Relaxed structures from a DFT study of the gas-phase addition MoO2Br2 + HCl → MoO(OH)Br2Cl

They can include metastable forms and fragments. Learned potentials proposed many of the starting structures.

A free molecule (2 Br, 1 Cl, 1 H, 1 Mo and 2 O atoms, singlet), relaxed in ωB97X-D3(BJ):
7
pbc="F F F"
Mo -0.033 -0.205 -0.332
Br 1.07 0.872 -2.206
Br 1.918 0.746 0.902
Cl -2.033 0.415 -1.172
O -0.669 -0.334 1.394
H -0.494 0.276 2.124
O 0.24 -1.769 -0.711
